Relaxed surfaces of MoGaAl (Cmcm)

Miller indices refer to the conventional cell with roughly a = 3.6 Å, b = 13.6 Å, c = 3.6 Å. A slab's termination, or an adsorbate's site, needn't be the most stable one. Unless it was free, the lattice is the bulk crystal's, which may come from another functional.

A (010) slab (4 Al, 4 Ga and 4 Mo atoms), relaxed in r2SCAN:
12
Lattice="3.6347 0 0 0 3.707 0 0 0 26.1248" pbc="T T F"
Ga 0.909 0 7.34
Mo 2.726 1.853 7.71
Al 2.726 0 9.672
Al 0.909 1.853 9.716
Mo 0.909 0 11.752
Ga 2.726 1.853 12.119
Ga 0.909 1.853 14.006
Mo 2.726 0 14.373
Al 2.726 1.853 16.409
Al 0.909 0 16.453
Mo 0.909 1.853 18.414
Ga 2.726 0 18.785

A (010) slab (4 Al, 4 Ga and 4 Mo atoms), relaxed in RPBE:
12
Lattice="3.6841 0 0 0 3.7511 0 0 0 26.278" pbc="T T F"
Ga 0.921 0 7.29
Mo 2.763 1.876 7.715
Al 2.763 0 9.696
Al 0.921 1.876 9.738
Mo 0.921 0 11.801
Ga 2.763 1.876 12.172
Ga 0.921 1.876 14.106
Mo 2.763 0 14.477
Al 2.763 1.876 16.54
Al 0.921 0 16.582
Mo 0.921 1.876 18.563
Ga 2.763 0 18.988

A (010) slab with H added as an adsorbate (8 Al, 8 Ga, 1 H and 8 Mo atoms), relaxed in RPBE with the first 16 atoms held:
25
Lattice="3.6841 3.7511 0 -3.6841 3.7511 0 0 0 26.278" pbc="T T F"
Ga -2.763 3.751 6.04
Ga 0.921 3.751 6.04
Mo -0.921 1.876 6.465
Mo -0.921 5.627 6.465
Al -0.921 3.751 8.446
Al 2.763 3.751 8.446
Al 0.921 1.876 8.488
Al 0.921 5.627 8.488
Mo -2.763 3.751 10.551
Mo 0.921 3.751 10.551
Ga -0.921 1.876 10.922
Ga -0.921 5.627 10.922
Ga 0.921 1.876 12.856
Ga 0.921 5.627 12.856
Mo -0.921 3.751 13.227
Mo 2.763 3.751 13.227
Al -0.926 1.876 15.32
Al -0.916 5.626 15.321
Al -2.763 3.744 15.354
Al 0.922 3.758 15.354
Mo 0.921 5.627 17.31
Mo 0.921 1.876 17.367
Ga -0.921 3.751 17.819
Ga 2.763 3.751 17.819
H 0.92 1.876 19.125

A (010) slab with H added as an adsorbate (8 Al, 8 Ga, 1 H and 8 Mo atoms), relaxed in RPBE with the first 16 atoms held:
25
Lattice="3.6841 3.7511 0 -3.6841 3.7511 0 0 0 26.278" pbc="T T F"
Ga -2.763 3.751 6.04
Ga 0.921 3.751 6.04
Mo -0.921 1.876 6.465
Mo -0.921 5.627 6.465
Al -0.921 3.751 8.446
Al 2.763 3.751 8.446
Al 0.921 1.876 8.488
Al 0.921 5.627 8.488
Mo -2.763 3.751 10.551
Mo 0.921 3.751 10.551
Ga -0.921 1.876 10.922
Ga -0.921 5.627 10.922
Ga 0.921 1.876 12.856
Ga 0.921 5.627 12.856
Mo -0.921 3.751 13.227
Mo 2.763 3.751 13.227
Al -0.921 1.876 15.234
Al -0.921 5.627 15.234
Al -2.763 3.751 15.321
Al 0.921 3.751 15.321
Mo 0.844 1.876 17.321
Mo 0.998 5.627 17.321
Ga 2.763 3.619 17.758
Ga -0.921 3.884 17.758
H -0.921 1.876 18.283

A (010) slab (8 Al, 8 Ga and 8 Mo atoms), relaxed in RPBE with the first 16 atoms held:
24
Lattice="3.6841 3.7511 0 -3.6841 3.7511 0 0 0 26.278" pbc="T T F"
Ga -2.763 3.751 6.04
Ga 0.921 3.751 6.04
Mo -0.921 1.876 6.465
Mo -0.921 5.627 6.465
Al -0.921 3.751 8.446
Al 2.763 3.751 8.446
Al 0.921 1.876 8.488
Al 0.921 5.627 8.488
Mo -2.763 3.751 10.551
Mo 0.921 3.751 10.551
Ga -0.921 1.876 10.922
Ga -0.921 5.627 10.922
Ga 0.921 1.876 12.856
Ga 0.921 5.627 12.856
Mo -0.921 3.751 13.227
Mo 2.763 3.751 13.227
Al -0.922 1.876 15.293
Al 0.922 3.749 15.332
Al -2.763 3.754 15.331
Al -0.92 5.626 15.294
Mo 0.921 1.876 17.308
Mo 0.921 5.627 17.309
Ga -0.921 3.751 17.734
Ga 2.763 3.751 17.734
